Relaxed crystal structures

Th2Al3Si4 (Cmce), relaxed in r2SCAN:
{"group": "Cmce", "cell": {"a": 5.792, "b": 15.229, "c": 7.772}, "sites": [["Th", "8f", 0, 0.1125, 0.4161], ["Al", "4a", 0, 0, 0], ["Al", "8e", 0.25, 0.2872, 0.25], ["Si", "8e", 0.25, 0.4533, 0.25], ["Si", "8f", 0, 0.1872, 0.0507]]}
